Relaxed structures from a DFT study of an O vacancy in amorphous In-Ga-Zn oxide (In:Ga:Zn = 3:1:1)

They can include metastable forms and reference structures, such as a clean host or a free molecule. Learned potentials proposed many of the starting structures, and made any amorphous part.

A periodic cell (Ga14In42O97Zn14, charge +2), relaxed in r2SCAN:
167
Lattice="13.011 0 0 0 13.011 0 0 0 13.011" pbc="T T T"
Zn 0.906 8.179 0.094
O 5.084 9.751 0.166
O 12.432 9.493 0.407
In 6.353 0.703 0.486
In 1.387 2.901 0.497
O 2.479 4.795 0.83
Ga 3.533 10.65 0.832
In 8.893 11.288 0.759
In 11.184 3.324 0.867
Zn 6.545 8.681 0.914
O 12.936 0.281 1.078
In 7.582 3.526 1.058
O 6.113 5.144 1.234
In 0.287 11.268 1.234
O 5.729 2.427 1.342
In 4.272 3.804 1.302
Zn 10.925 8.729 1.335
O 10.124 1.561 1.469
O 9.494 4.519 1.556
O 2.273 11.741 1.615
O 4.898 12.386 1.566
O 8.066 9.605 1.679
O 7.745 12.759 1.728
O 10.703 11.399 1.798
O 12.946 3.127 1.933
O 1.082 7.594 1.937
O 2.746 2.282 2.077
Zn 11.394 0.308 2.178
O 3.401 9.491 2.49
In 3.208 0.285 2.631
In 2.099 5.963 2.602
O 6.024 7.794 2.658
Zn 8.85 1.264 2.864
Ga 5.813 5.983 2.86
O 4.064 5.198 3.026
O 7.863 3.08 3.125
O 10.459 8.74 3.171
O 0.05 10.505 3.192
In 6.252 12.223 3.231
Ga 4.84 9.01 3.438
In 1.563 9.032 3.461
In 1.109 2.582 3.662
In 8.168 8.873 3.69
In 9.603 4.342 3.78
In 10.926 10.728 3.803
O 11.431 5.341 3.893
O 6.113 10.28 3.923
O 1.486 4.57 3.981
O 8.748 6.663 3.959
O 4.714 0.327 4.143
Zn 10.684 7.106 4.139
O 11.724 12.807 4.061
O 1.674 0.523 4.215
O 7.731 0.374 4.346
O 9.905 2.23 4.461
O 6.143 5.337 4.527
O 8.966 10.7 4.531
O 1.758 7.21 4.582
In 0.52 11.857 4.907
In 4.326 4.347 5.021
In 7.693 2.375 5.125
In 0.149 5.72 5.079
O 4.434 8.523 5.152
O 3.135 2.614 5.312
O 1.497 10.04 5.384
In 11.286 1.152 5.601
Ga 4.463 1.288 5.649
O 0.002 2.492 5.56
Ga 8.318 12.067 5.55
O 8.562 4.281 5.741
In 7.622 6.261 5.717
O 11.93 7.398 5.726
O 7.429 8.453 5.734
O 11.708 10.66 5.885
O 5.718 2.665 5.977
In 5.727 9.863 6.128
In 3.001 7.631 6.323
In 1.689 1.364 6.439
O 6.722 11.744 6.378
O 3.654 5.57 6.529
In 12.996 9.078 6.499
O 9.788 12.696 6.522
O 0.162 12.968 6.782
O 3.527 0.379 6.978
O 0.636 5.224 7.031
O 10.937 4.789 7.098
O 8.121 2.097 7.238
Ga 9.492 3.666 7.29
O 9.028 6.817 7.354
Ga 10.659 11.071 7.378
O 10.815 2.196 7.471
In 12.534 3.519 7.531
O 6.559 5.481 7.462
O 4.014 10.312 7.55
In 11.139 6.75 7.591
O 1.38 8.011 7.572
In 8.32 8.729 7.773
In 6.545 3.371 7.907
In 2.428 4.608 7.895
O 11.318 9.047 7.959
O 1.528 2.703 8.107
O 4.338 7.571 8.054
O 6.433 9.518 8.15
O 9.024 10.592 8.147
Ga 3.594 11.985 8.232
Zn 6.856 11.47 8.291
In 9.457 0.829 8.391
Ga 5.015 5.949 8.455
O 4.494 4.09 8.665
Zn 0.081 12.632 8.761
O 8.576 4.069 8.925
Ga 4.662 9.161 8.941
O 11.077 12.136 8.88
In 7.988 6.002 9.171
O 1.985 11.999 9.187
O 5.183 12.123 9.278
O 7.919 12.727 9.382
O 12.438 3.758 9.633
O 2.468 5.77 9.629
O 11.913 6.9 9.578
In 1.48 7.663 9.617
O 8.662 7.832 9.764
Ga 11.626 8.763 9.767
Zn 6.247 0.642 9.929
O 6.381 2.558 9.893
O 6.072 5.985 10.013
O 3.033 9.005 10.128
O 12.918 0.941 10.192
In 1.434 2.373 10.228
O 0.278 9.348 10.214
O 9.61 1.727 10.331
O 3.508 1.865 10.272
In 9.364 11.47 10.272
Zn 11.41 2.331 10.373
Ga 4.688 3.244 10.352
O 5.458 9.189 10.644
O 10.437 9.701 10.823
Zn 8.19 3.024 10.862
In 1.831 10.685 10.887
In 12.562 5.345 10.998
In 5.646 11.08 11.447
Zn 3.474 0.415 11.553
O 1.207 3.956 11.632
In 8.579 8.66 11.633
O 5.641 0.151 11.704
O 0.961 6.833 11.665
In 2.694 5.519 11.787
Ga 4.001 8.668 11.823
O 7.839 10.659 11.79
O 4.518 4.19 11.919
O 3.516 11.573 11.916
O 7.918 4.667 12.031
Zn 11.639 10.65 12.015
O 0.252 11.688 11.952
In 6.02 5.866 12.102
Ga 12.999 0.523 12.192
O 1.741 1.292 12.212
O 10.122 12.149 12.151
O 11.691 1.945 12.298
O 4.169 6.923 12.307
Zn 9.78 1.074 12.441
O 11.133 4.867 12.396
O 7.984 1.938 12.658
O 7.363 7.354 12.735
O 2.427 9.399 12.726
O 10.091 7.811 12.889
In 9.378 5.911 12.97

A periodic cell (Ga14In42O97Zn14, charge +2), relaxed in HSE06:
167
Lattice="13.011 0 0 0 13.011 0 0 0 13.011" pbc="T T T"
Zn 0.906 8.166 0.091
O 5.069 9.761 0.171
O 12.44 9.501 0.406
In 6.357 0.722 0.498
In 1.416 2.912 0.491
In 11.197 3.286 0.849
O 2.505 4.798 0.827
Ga 3.505 10.616 0.824
In 8.864 11.27 0.769
Zn 6.535 8.675 0.931
O 12.917 0.232 1.054
In 7.587 3.544 1.066
O 6.108 5.153 1.244
In 0.328 11.252 1.218
O 5.742 2.458 1.317
In 4.283 3.816 1.314
Zn 10.932 8.733 1.338
O 10.137 1.547 1.48
O 9.522 4.493 1.561
O 2.297 11.769 1.58
O 4.918 12.449 1.585
O 8.041 9.609 1.715
O 7.736 12.755 1.726
O 10.661 11.373 1.809
O 12.955 3.084 1.901
O 1.112 7.588 1.94
O 2.754 2.286 2.073
Zn 11.389 0.26 2.164
O 3.375 9.521 2.513
In 3.217 0.296 2.629
In 2.104 5.954 2.603
O 5.943 7.798 2.649
Zn 8.837 1.247 2.852
Ga 5.789 5.996 2.863
O 4.055 5.179 3.048
O 7.882 3.069 3.127
O 10.501 8.745 3.179
O 0.071 10.52 3.174
In 6.237 12.238 3.239
In 1.549 9.023 3.471
Ga 4.818 9.035 3.455
In 1.101 2.58 3.648
In 8.176 8.898 3.716
In 9.65 4.261 3.778
In 10.941 10.72 3.805
O 1.411 4.574 3.93
O 11.398 5.338 3.93
O 6.091 10.302 3.933
O 8.713 6.767 3.969
O 11.726 12.793 4.069
O 4.704 0.336 4.154
O 1.672 0.533 4.199
Zn 10.656 7.106 4.157
O 7.721 0.372 4.353
O 9.909 2.2 4.471
O 6.145 5.354 4.524
O 8.987 10.697 4.548
O 1.756 7.204 4.581
In 0.523 11.864 4.901
In 4.363 4.347 5.041
In 7.705 2.372 5.128
In 0.141 5.728 5.078
O 4.404 8.561 5.168
O 3.146 2.637 5.318
O 1.458 10.04 5.376
Ga 8.321 12.066 5.549
In 11.299 1.14 5.606
O 0.001 2.485 5.551
Ga 4.457 1.302 5.652
O 8.591 4.288 5.715
In 7.63 6.271 5.704
O 11.932 7.389 5.742
O 7.4 8.468 5.756
O 11.706 10.652 5.896
O 5.733 2.664 5.98
In 5.721 9.872 6.136
In 3.003 7.612 6.32
In 1.687 1.384 6.43
O 6.736 11.731 6.38
O 3.648 5.564 6.52
In 12.992 9.07 6.505
O 9.783 12.7 6.529
O 0.176 12.978 6.765
O 3.513 0.396 6.971
O 0.649 5.191 7
O 8.131 2.115 7.233
O 10.938 4.799 7.155
Ga 9.496 3.672 7.286
O 9.019 6.839 7.346
O 6.565 5.478 7.447
Ga 10.656 11.081 7.375
O 10.818 2.199 7.46
In 12.533 3.525 7.538
In 11.121 6.766 7.6
O 1.389 8.003 7.561
O 4.024 10.333 7.558
In 8.293 8.738 7.774
In 6.557 3.378 7.911
In 2.43 4.611 7.888
O 11.345 9.027 7.967
O 1.532 2.712 8.105
O 4.335 7.563 8.063
O 6.423 9.528 8.158
O 9.046 10.569 8.156
Ga 3.595 12.004 8.23
Zn 6.829 11.485 8.294
In 9.459 0.833 8.39
Ga 5.037 5.952 8.458
O 4.502 4.104 8.662
Zn 0.086 12.638 8.751
O 8.565 4.084 8.91
Ga 4.652 9.168 8.934
O 11.071 12.14 8.876
In 7.995 6.01 9.148
O 1.984 11.987 9.175
O 5.178 12.16 9.269
O 7.94 12.714 9.379
O 12.456 3.749 9.64
O 2.434 5.756 9.622
O 11.885 6.885 9.59
In 1.496 7.657 9.604
O 8.643 7.831 9.758
Ga 11.639 8.752 9.775
O 6.38 2.56 9.884
Zn 6.274 0.638 9.955
O 6.099 5.974 10.006
O 3.027 8.999 10.123
O 12.941 0.947 10.186
In 1.436 2.385 10.227
O 0.296 9.32 10.207
O 9.606 1.746 10.31
O 3.5 1.887 10.293
Ga 4.691 3.253 10.344
In 9.362 11.441 10.266
Zn 11.419 2.315 10.371
O 5.434 9.22 10.64
O 10.447 9.687 10.828
Zn 8.188 3.031 10.872
In 1.829 10.679 10.865
In 12.574 5.339 10.99
Zn 3.465 0.411 11.547
In 5.641 11.078 11.474
O 1.222 3.955 11.635
In 8.577 8.637 11.629
O 5.667 0.13 11.725
O 0.964 6.818 11.659
In 2.7 5.518 11.778
Ga 3.997 8.672 11.811
O 7.84 10.625 11.798
O 4.529 4.21 11.901
O 3.51 11.564 11.89
O 0.255 11.679 11.925
Zn 11.623 10.669 12.031
O 7.935 4.68 12.065
In 6.026 5.875 12.096
O 10.085 12.127 12.15
Ga 0 0.513 12.185
O 1.734 1.3 12.219
O 11.676 1.91 12.29
O 4.169 6.924 12.268
Zn 9.772 1.056 12.441
O 11.166 4.851 12.404
O 7.992 1.951 12.675
O 7.329 7.378 12.718
O 2.425 9.392 12.719
O 10.058 7.793 12.916
In 9.423 5.881 12.979

A periodic cell (Ga14In42O97Zn14, charge +2), relaxed in r2SCAN:
167
Lattice="13.011 0 0 0 13.011 0 0 0 13.011" pbc="T T T"
Zn 0.896 8.183 0.084
O 5.069 9.758 0.159
O 12.423 9.498 0.403
In 6.333 0.723 0.475
In 1.367 2.896 0.486
O 2.469 4.789 0.813
Ga 3.524 10.655 0.828
In 8.881 11.296 0.755
In 11.171 3.33 0.862
Zn 6.527 8.703 0.921
O 12.922 0.282 1.064
In 7.563 3.487 1.164
O 6.161 5.125 1.192
In 0.285 11.271 1.226
In 4.262 3.8 1.269
Zn 10.925 8.718 1.332
O 5.705 2.406 1.416
O 10.102 1.567 1.456
O 9.436 4.52 1.502
O 2.268 11.747 1.612
O 4.895 12.387 1.553
O 8.043 9.627 1.692
O 7.735 12.788 1.702
O 10.685 11.409 1.798
O 12.93 3.116 1.928
O 1.083 7.591 1.924
O 2.735 2.278 2.057
Zn 11.384 0.31 2.167
O 3.396 9.489 2.482
In 3.209 0.289 2.626
In 2.104 5.963 2.587
O 6.022 7.787 2.653
Ga 5.832 5.974 2.834
Zn 8.882 1.236 2.894
O 4.081 5.194 2.986
O 7.884 3.067 3.174
O 10.448 8.732 3.162
O 0.042 10.5 3.179
In 6.252 12.212 3.215
In 1.555 9.028 3.448
Ga 4.833 9.002 3.434
In 1.105 2.579 3.652
In 8.159 8.859 3.697
In 9.601 4.343 3.796
In 10.917 10.722 3.796
O 11.429 5.335 3.852
O 6.107 10.272 3.919
O 1.487 4.568 3.96
O 8.752 6.637 3.978
O 11.721 12.8 4.049
O 4.716 0.314 4.136
Zn 10.68 7.102 4.133
O 1.671 0.519 4.207
O 7.741 0.345 4.336
O 9.922 2.212 4.467
O 6.156 5.329 4.504
O 8.961 10.679 4.532
O 1.744 7.203 4.565
In 0.515 11.848 4.895
In 4.342 4.341 5.001
In 7.701 2.333 5.147
In 0.138 5.707 5.064
O 4.422 8.519 5.145
O 3.138 2.613 5.296
O 1.485 10.029 5.372
O 0.003 2.488 5.55
In 11.297 1.127 5.611
Ga 4.46 1.282 5.638
Ga 8.313 12.041 5.556
O 8.557 4.255 5.739
In 7.624 6.242 5.745
O 11.914 7.383 5.721
O 7.423 8.432 5.742
O 11.697 10.652 5.877
O 5.718 2.653 5.964
In 5.721 9.847 6.127
In 2.98 7.624 6.306
In 1.687 1.361 6.427
O 6.712 11.731 6.377
O 3.663 5.566 6.508
In 12.978 9.068 6.485
O 9.783 12.672 6.524
O 0.148 12.97 6.768
O 3.519 0.377 6.966
O 10.955 4.784 7.035
O 0.653 5.21 7.005
O 8.11 2.057 7.234
Ga 9.508 3.665 7.27
O 9.005 6.774 7.414
Ga 10.64 11.034 7.382
O 10.813 2.19 7.471
In 12.539 3.518 7.519
O 6.558 5.457 7.455
O 4.004 10.313 7.546
In 11.107 6.74 7.587
O 1.361 8.005 7.558
In 8.286 8.678 7.821
In 6.554 3.37 7.887
In 2.437 4.601 7.881
O 4.299 7.574 8.034
O 11.307 9.052 7.956
O 1.524 2.696 8.099
O 6.411 9.504 8.152
O 9.001 10.558 8.154
Ga 3.586 11.985 8.225
Zn 6.85 11.454 8.289
In 9.453 0.817 8.385
Ga 5.021 5.958 8.396
O 4.482 4.099 8.656
Zn 0.064 12.628 8.75
O 8.58 4.041 8.871
Ga 4.638 9.153 8.934
O 11.063 12.119 8.875
O 1.973 12.003 9.179
O 5.174 12.13 9.272
In 7.999 5.934 9.365
O 7.91 12.72 9.374
O 12.415 3.761 9.619
O 2.404 5.75 9.625
O 11.894 6.897 9.57
In 1.461 7.66 9.602
O 8.654 7.821 9.802
Ga 11.608 8.761 9.765
Zn 6.243 0.65 9.907
O 6.376 2.566 9.876
O 6.003 6.06 9.981
O 3.013 8.999 10.124
O 12.903 0.942 10.178
In 1.425 2.371 10.216
O 0.263 9.345 10.21
O 9.598 1.715 10.337
O 3.502 1.877 10.273
Ga 4.684 3.255 10.336
In 9.351 11.466 10.27
Zn 11.399 2.329 10.362
O 5.434 9.198 10.64
Zn 8.204 3.055 10.813
O 10.427 9.705 10.829
In 1.817 10.686 10.877
In 12.567 5.344 10.984
In 5.633 11.089 11.438
Zn 3.458 0.418 11.533
O 1.2 3.95 11.621
O 8.017 4.905 11.614
O 5.651 0.164 11.692
O 0.951 6.837 11.663
In 8.561 8.672 11.655
In 2.683 5.521 11.773
Ga 3.984 8.673 11.82
O 7.823 10.667 11.792
O 4.535 4.196 11.915
O 3.507 11.582 11.903
O 0.238 11.69 11.941
Zn 11.627 10.655 12.013
In 6.01 5.902 12.063
O 10.097 12.169 12.148
Ga 12.981 0.525 12.179
O 1.725 1.29 12.198
O 11.679 1.953 12.291
O 4.148 6.927 12.316
Zn 9.754 1.099 12.426
O 11.163 4.878 12.412
O 7.957 2.066 12.646
O 2.413 9.411 12.72
O 7.333 7.374 12.753
In 9.38 5.905 12.903
O 10.075 7.814 12.892

A periodic cell (Ga14In42O97Zn14, charge +2), relaxed in HSE06:
167
Lattice="13.011 0 0 0 13.011 0 0 0 13.011" pbc="T T T"
Zn 0.897 8.172 0.082
O 5.054 9.774 0.165
O 12.428 9.504 0.403
In 6.334 0.74 0.488
In 1.395 2.909 0.48
In 11.184 3.288 0.841
O 2.496 4.794 0.81
Ga 3.5 10.629 0.823
In 8.851 11.279 0.767
Zn 6.515 8.701 0.939
O 12.902 0.233 1.041
In 7.568 3.504 1.18
O 6.163 5.133 1.2
In 0.323 11.255 1.209
In 4.274 3.812 1.28
Zn 10.928 8.719 1.333
O 5.717 2.434 1.399
O 10.111 1.552 1.467
O 9.461 4.494 1.498
O 2.289 11.778 1.575
O 4.91 12.444 1.571
O 8.025 9.626 1.726
O 7.724 12.783 1.702
O 10.644 11.383 1.808
O 12.938 3.075 1.896
O 1.118 7.587 1.926
O 2.74 2.283 2.054
Zn 11.377 0.263 2.152
O 3.372 9.527 2.508
In 3.215 0.3 2.623
In 2.11 5.954 2.589
O 5.936 7.789 2.639
Ga 5.812 5.985 2.834
Zn 8.867 1.211 2.882
O 4.075 5.175 3.007
O 7.908 3.054 3.178
O 10.495 8.737 3.171
O 0.064 10.515 3.161
In 6.234 12.225 3.225
Ga 4.811 9.027 3.45
In 1.544 9.021 3.458
In 1.097 2.578 3.638
In 8.168 8.881 3.725
In 9.656 4.249 3.8
In 10.933 10.713 3.798
O 1.408 4.573 3.909
O 11.395 5.33 3.891
O 6.089 10.291 3.927
O 8.713 6.751 3.992
O 4.704 0.323 4.145
O 11.722 12.784 4.058
O 1.669 0.529 4.194
Zn 10.65 7.1 4.151
O 7.728 0.342 4.345
O 9.927 2.176 4.477
O 6.164 5.34 4.496
O 8.982 10.677 4.547
O 1.744 7.199 4.565
In 0.518 11.855 4.888
In 4.383 4.341 5.022
In 0.134 5.718 5.066
In 7.715 2.328 5.153
O 4.394 8.555 5.161
O 3.151 2.637 5.298
O 1.447 10.03 5.365
O 0.002 2.48 5.541
In 11.312 1.111 5.619
Ga 4.453 1.296 5.639
Ga 8.316 12.036 5.555
O 8.592 4.261 5.713
In 7.632 6.251 5.736
O 11.914 7.372 5.739
O 7.394 8.447 5.771
O 11.694 10.643 5.889
O 5.734 2.65 5.967
In 5.717 9.852 6.137
In 2.983 7.608 6.304
In 1.685 1.38 6.417
O 6.725 11.715 6.379
O 3.655 5.561 6.497
In 12.973 9.06 6.492
O 9.777 12.674 6.531
O 0.161 12.979 6.751
O 3.507 0.394 6.961
O 0.666 5.177 6.976
O 10.955 4.791 7.101
O 8.123 2.077 7.232
Ga 9.51 3.668 7.271
O 6.554 5.446 7.425
O 8.992 6.792 7.415
Ga 10.636 11.034 7.383
O 10.819 2.189 7.463
In 12.54 3.521 7.524
O 1.369 7.998 7.547
In 11.085 6.755 7.598
O 4.013 10.333 7.553
In 8.257 8.682 7.827
In 6.566 3.378 7.891
In 2.439 4.605 7.876
O 4.297 7.565 8.043
O 11.328 9.036 7.964
O 1.53 2.705 8.095
O 6.399 9.514 8.163
O 9.017 10.534 8.165
Ga 3.588 12.003 8.222
Zn 6.826 11.467 8.293
In 9.456 0.816 8.384
Ga 5.044 5.961 8.392
O 4.484 4.114 8.653
Zn 0.068 12.632 8.74
O 8.565 4.057 8.859
Ga 4.628 9.16 8.929
O 11.056 12.121 8.87
O 1.974 11.992 9.167
O 5.171 12.163 9.265
In 8.018 5.94 9.37
O 7.93 12.708 9.373
O 12.439 3.75 9.626
O 2.37 5.74 9.619
O 11.865 6.884 9.582
In 1.478 7.658 9.589
O 8.635 7.825 9.802
Ga 11.62 8.752 9.773
Zn 6.268 0.647 9.931
O 6.372 2.57 9.865
O 6.031 6.046 9.969
O 3.007 8.995 10.118
O 12.925 0.947 10.172
In 1.424 2.384 10.214
O 0.281 9.321 10.196
O 9.595 1.73 10.318
O 3.493 1.902 10.295
Ga 4.687 3.267 10.328
In 9.346 11.436 10.265
Zn 11.408 2.313 10.357
O 5.41 9.229 10.637
Zn 8.202 3.065 10.819
O 10.437 9.693 10.834
In 1.815 10.681 10.856
In 12.585 5.339 10.973
Zn 3.446 0.417 11.527
In 5.626 11.089 11.461
O 1.218 3.951 11.624
O 8.047 4.933 11.614
O 5.679 0.146 11.712
O 0.955 6.825 11.656
In 8.558 8.65 11.658
In 2.689 5.523 11.764
Ga 3.98 8.681 11.809
O 7.823 10.636 11.803
O 4.55 4.217 11.899
O 3.501 11.578 11.875
O 0.24 11.681 11.915
Zn 11.608 10.677 12.031
In 6.013 5.915 12.052
O 10.059 12.148 12.148
Ga 12.992 0.515 12.172
O 1.715 1.3 12.204
O 11.663 1.916 12.28
O 4.147 6.932 12.274
Zn 9.744 1.084 12.422
O 11.204 4.858 12.417
O 7.962 2.086 12.664
O 7.288 7.403 12.733
O 2.412 9.41 12.713
In 9.431 5.87 12.899
O 10.04 7.793 12.919

A periodic cell (Ga14In42O97Zn14, charge +2), relaxed in r2SCAN:
167
Lattice="13.011 0 0 0 13.011 0 0 0 13.011" pbc="T T T"
Zn 0.947 8.161 0.127
O 5.067 9.772 0.166
In 6.334 0.743 0.479
In 1.354 2.888 0.49
O 12.468 9.455 0.458
In 8.912 11.331 0.745
O 2.464 4.79 0.816
Ga 3.523 10.68 0.841
In 11.17 3.362 0.875
Zn 6.537 8.735 0.926
O 12.907 0.307 1.068
In 7.553 3.514 1.179
O 6.154 5.146 1.19
In 0.231 11.291 1.243
In 4.257 3.805 1.27
Zn 10.898 8.751 1.335
O 5.7 2.417 1.435
O 10.092 1.609 1.477
O 9.425 4.55 1.503
O 2.239 11.751 1.617
O 4.881 12.39 1.551
O 8.057 9.663 1.689
O 7.733 12.807 1.708
O 10.715 11.417 1.81
O 12.93 3.139 1.94
O 1.112 7.588 1.956
O 2.726 2.28 2.059
Zn 11.369 0.34 2.172
O 3.401 9.514 2.497
In 3.194 0.287 2.629
In 2.117 5.956 2.601
O 6.025 7.805 2.655
Ga 5.831 5.99 2.836
Zn 8.867 1.253 2.901
O 4.085 5.197 2.989
O 7.875 3.09 3.182
O 10.433 8.753 3.17
O 0.039 10.507 3.202
In 6.246 12.222 3.209
Ga 4.835 9.014 3.446
In 1.564 9.045 3.463
In 1.107 2.588 3.658
In 8.158 8.884 3.697
In 9.593 4.36 3.802
O 11.429 5.343 3.842
In 10.914 10.742 3.81
O 6.112 10.284 3.926
O 1.499 4.575 3.98
O 8.75 6.642 3.975
O 4.708 0.318 4.136
Zn 10.678 7.11 4.112
O 11.72 12.821 4.056
O 1.669 0.528 4.218
O 7.723 0.361 4.343
O 9.909 2.229 4.476
O 6.146 5.351 4.509
O 8.959 10.702 4.542
O 1.737 7.222 4.594
In 0.514 11.863 4.907
In 4.334 4.359 5.012
In 7.688 2.35 5.15
In 0.136 5.715 5.061
O 4.417 8.533 5.159
O 3.134 2.623 5.295
O 1.485 10.043 5.389
In 11.291 1.147 5.613
Ga 4.457 1.292 5.634
O 0.002 2.501 5.555
Ga 8.298 12.06 5.562
O 8.543 4.269 5.741
In 7.619 6.258 5.744
O 11.912 7.392 5.7
O 7.43 8.448 5.74
O 11.692 10.675 5.893
O 5.707 2.671 5.967
In 5.726 9.857 6.138
In 2.962 7.653 6.328
In 1.689 1.377 6.435
O 6.709 11.739 6.398
O 3.646 5.585 6.516
In 12.963 9.076 6.473
O 9.771 12.695 6.526
O 0.15 12.986 6.777
O 3.523 0.393 6.973
O 10.949 4.776 7.007
O 0.634 5.233 7.014
O 8.1 2.071 7.234
Ga 9.497 3.67 7.266
O 9.003 6.778 7.41
Ga 10.616 11.07 7.379
O 10.808 2.198 7.475
In 12.535 3.525 7.521
O 6.545 5.475 7.451
In 11.107 6.725 7.556
O 1.336 8.048 7.593
O 4.004 10.326 7.553
In 8.303 8.691 7.816
In 6.547 3.39 7.888
In 2.422 4.627 7.894
O 11.268 9.023 7.922
O 1.521 2.712 8.106
O 4.272 7.585 8.05
O 6.413 9.493 8.161
O 8.995 10.574 8.158
Ga 3.6 12.003 8.229
Zn 6.879 11.442 8.312
In 9.438 0.836 8.391
Ga 5.02 5.979 8.399
O 4.471 4.128 8.67
Zn 0.058 12.641 8.75
O 8.569 4.062 8.861
Ga 4.626 9.165 8.937
O 11.064 12.132 8.878
O 1.977 12.014 9.177
O 5.184 12.135 9.28
In 8.004 5.956 9.371
O 7.92 12.728 9.388
O 11.914 6.885 9.546
O 12.411 3.765 9.621
O 2.357 5.765 9.638
In 1.408 7.677 9.633
Ga 11.526 8.721 9.715
O 8.711 7.83 9.8
Zn 6.255 0.659 9.91
O 6.369 2.58 9.87
O 6.007 6.109 9.978
O 2.97 9.011 10.127
O 12.886 0.941 10.19
In 1.413 2.371 10.223
O 9.584 1.756 10.327
O 3.493 1.89 10.28
Ga 4.678 3.264 10.338
O 0.154 9.375 10.298
In 9.39 11.525 10.33
Zn 11.388 2.341 10.37
O 5.4 9.217 10.642
Zn 8.193 3.09 10.806
O 10.419 9.721 10.821
In 1.852 10.717 10.878
In 12.571 5.339 10.992
In 5.641 11.105 11.448
Zn 3.46 0.441 11.552
O 1.196 3.953 11.629
O 8.022 4.948 11.59
In 8.553 8.696 11.648
O 5.652 0.186 11.697
O 0.943 6.847 11.679
In 2.679 5.524 11.775
Ga 3.976 8.687 11.83
Zn 11.925 10.339 11.83
O 7.813 10.674 11.781
O 4.539 4.211 11.914
O 3.519 11.604 11.917
O 0.263 11.687 11.965
In 6.007 5.925 12.061
Ga 12.948 0.523 12.184
O 1.706 1.288 12.196
O 10.017 12.279 12.181
O 11.675 1.986 12.299
O 4.138 6.938 12.314
Zn 9.717 1.164 12.443
O 11.162 4.908 12.423
O 7.932 2.119 12.648
O 2.418 9.426 12.725
O 7.33 7.397 12.754
In 9.375 5.934 12.903
O 10.075 7.845 12.883
